Relaxed structures from a DFT study of CCHCHCCHC adsorbed on Co(0001)

They can include metastable forms and reference structures, such as a clean host or a free molecule. Learned potentials proposed many of the starting structures, and made any amorphous part.

A slab (C6Co64H3, net moment 99.8 μB), relaxed in rev-vdW-DF2 with the first 32 atoms held:
73
Lattice="9.913 0 0 -4.9565 8.5849 0 0 0 22.5" pbc="T T F"
Co 0 1.431 6
Co 2.478 1.431 6
Co 4.957 1.431 6
Co 7.435 1.431 6
Co -1.239 3.577 6
Co 1.239 3.577 6
Co 3.717 3.577 6
Co 6.196 3.577 6
Co -2.478 5.723 6
Co 0 5.723 6
Co 2.478 5.723 6
Co 4.957 5.723 6
Co -3.717 7.87 6
Co -1.239 7.87 6
Co 1.239 7.87 6
Co 3.717 7.87 6
Co 1.239 0.715 8.001
Co 3.717 0.715 8.001
Co 6.196 0.715 8.001
Co 8.674 0.715 8.001
Co 0 2.862 8.001
Co 2.478 2.862 8.001
Co 4.957 2.862 8.001
Co 7.435 2.862 8.001
Co -1.239 5.008 8.001
Co 1.239 5.008 8.001
Co 3.717 5.008 8.001
Co 6.196 5.008 8.001
Co -2.478 7.154 8.001
Co 0 7.154 8.001
Co 2.478 7.154 8.001
Co 4.957 7.154 8.001
Co 0.001 1.429 10.032
Co 2.493 1.432 10.03
Co 4.96 1.428 10.032
Co 7.437 1.431 10.028
Co -1.228 3.576 10.015
Co 1.253 3.575 10.039
Co 3.718 3.573 10.021
Co -2.487 5.711 10.046
Co 0.003 5.724 10.031
Co 2.481 5.719 10.031
Co 4.982 5.719 10.035
Co -3.708 7.875 10.031
Co -1.234 7.864 10.034
Co 1.254 7.862 10.023
Co 3.718 7.871 10.025
Co 6.181 3.585 10.062
Co 1.245 0.729 11.966
Co 3.716 0.686 11.97
Co 6.169 0.671 12.01
Co 8.723 0.69 12.04
Co 0.03 2.869 11.959
Co 7.478 2.935 11.977
Co -1.219 5.032 11.958
Co 1.225 5.019 11.967
Co 3.732 5.083 11.972
Co 2.481 7.145 11.966
Co -2.486 7.152 11.976
Co 0.005 7.16 11.968
Co 4.965 7.185 11.954
Co 2.436 2.85 12.054
Co 4.946 2.794 12.084
Co 6.182 5.046 12.121
C 7.453 1.402 13.157
C 3.634 3.63 13.183
C 6.107 3.344 13.523
C 7.198 2.532 13.982
C 4.17 4.647 14.026
C 5.613 4.567 14.126
H 3.58 5.279 14.696
H 7.83 2.82 14.832
H 6.163 5.107 14.906

A slab (C6Co64H3, net moment 99.5 μB), relaxed in rev-vdW-DF2 with the first 32 atoms held:
73
Lattice="9.913 0 0 -4.9565 8.5849 0 0 0 22.5" pbc="T T F"
Co 0 1.431 6
Co 2.478 1.431 6
Co 4.957 1.431 6
Co 7.435 1.431 6
Co -1.239 3.577 6
Co 1.239 3.577 6
Co 3.717 3.577 6
Co 6.196 3.577 6
Co -2.478 5.723 6
Co 0 5.723 6
Co 2.478 5.723 6
Co 4.957 5.723 6
Co -3.717 7.87 6
Co -1.239 7.87 6
Co 1.239 7.87 6
Co 3.717 7.87 6
Co 1.239 0.715 8.001
Co 3.717 0.715 8.001
Co 6.196 0.715 8.001
Co 8.674 0.715 8.001
Co 0 2.862 8.001
Co 2.478 2.862 8.001
Co 4.957 2.862 8.001
Co 7.435 2.862 8.001
Co -1.239 5.008 8.001
Co 1.239 5.008 8.001
Co 3.717 5.008 8.001
Co 6.196 5.008 8.001
Co -2.478 7.154 8.001
Co 0 7.154 8.001
Co 2.478 7.154 8.001
Co 4.957 7.154 8.001
Co 0 1.427 10.021
Co 2.478 1.43 10.015
Co 4.954 1.423 10.033
Co 7.429 1.431 10.035
Co -1.24 3.575 10.022
Co 1.246 3.578 10.04
Co 3.716 3.566 10.019
Co 6.189 3.57 10.002
Co -2.479 5.728 10.038
Co -0.003 5.734 9.998
Co 4.958 5.714 10.029
Co -3.714 7.868 10.038
Co -1.243 7.877 10.022
Co 3.693 7.858 10.03
Co 2.496 5.732 10.052
Co 1.247 7.857 10.052
Co -1.231 5 11.95
Co 1.248 0.75 11.959
Co 3.707 0.725 11.968
Co 6.191 0.72 11.975
Co 8.659 0.749 11.953
Co -0.012 2.853 11.967
Co 2.482 2.851 12.05
Co 4.979 2.875 11.955
Co 7.43 2.876 11.963
Co 1.187 5.049 11.967
Co 6.246 5.002 12.029
Co -0.03 7.17 11.958
Co 4.92 7.228 11.985
Co 3.742 4.968 12.104
Co -2.455 7.152 12.065
Co 2.439 7.183 12.123
C 2.365 4.236 13.225
C -3.705 6.441 13.22
C 3.84 6.257 13.533
C 1.743 5.223 14.035
C 5.083 6.807 14.001
C 2.526 6.442 14.119
H 0.896 5.036 14.701
H 5.131 7.519 14.837
H 2.325 7.189 14.896

A slab (C6Co64H3, net moment 99.8 μB), relaxed in rev-vdW-DF2 with the first 32 atoms held:
73
Lattice="9.913 0 0 -4.9565 8.5849 0 0 0 22.5" pbc="T T F"
Co 0 1.431 6
Co 2.478 1.431 6
Co 4.957 1.431 6
Co 7.435 1.431 6
Co -1.239 3.577 6
Co 1.239 3.577 6
Co 3.717 3.577 6
Co 6.196 3.577 6
Co -2.478 5.723 6
Co 0 5.723 6
Co 2.478 5.723 6
Co 4.957 5.723 6
Co -3.717 7.87 6
Co -1.239 7.87 6
Co 1.239 7.87 6
Co 3.717 7.87 6
Co 1.239 0.715 8.001
Co 3.717 0.715 8.001
Co 6.196 0.715 8.001
Co 8.674 0.715 8.001
Co 0 2.862 8.001
Co 2.478 2.862 8.001
Co 4.957 2.862 8.001
Co 7.435 2.862 8.001
Co -1.239 5.008 8.001
Co 1.239 5.008 8.001
Co 3.717 5.008 8.001
Co 6.196 5.008 8.001
Co -2.478 7.154 8.001
Co 0 7.154 8.001
Co 2.478 7.154 8.001
Co 4.957 7.154 8.001
Co 0.002 1.429 10.029
Co 2.504 1.43 10.034
Co 4.948 1.421 10.044
Co 7.438 1.434 10.031
Co -1.225 3.572 10.022
Co 1.239 3.581 10.026
Co 3.726 3.585 10.031
Co 6.2 3.574 10.033
Co -2.474 5.723 10.034
Co 0.002 5.726 10.03
Co 2.479 5.723 10.033
Co 4.971 5.727 10.03
Co -3.716 7.868 10.02
Co 1.25 7.87 10.015
Co 3.731 7.869 10.039
Co -1.254 7.879 10.061
Co 6.216 0.742 11.956
Co 8.659 0.73 11.966
Co 1.252 0.795 11.969
Co 0.001 2.855 11.965
Co 2.486 2.898 11.954
Co 4.949 2.863 11.976
Co 7.44 2.872 11.968
Co -1.265 4.968 12.012
Co 1.285 4.987 12.043
Co 3.723 5.024 11.966
Co 6.194 4.982 11.97
Co 0.042 7.233 11.978
Co 2.507 7.164 11.96
Co 3.703 0.759 12.116
Co -2.49 7.092 12.086
Co 4.915 7.146 12.054
C 0.017 5.701 13.161
C -3.803 7.929 13.184
C -1.327 7.646 13.524
C 1.693 0.367 14.02
C -0.241 6.829 13.987
C 3.135 0.285 14.122
H 1.101 1.001 14.688
H 0.386 7.113 14.843
H 3.684 0.833 14.897
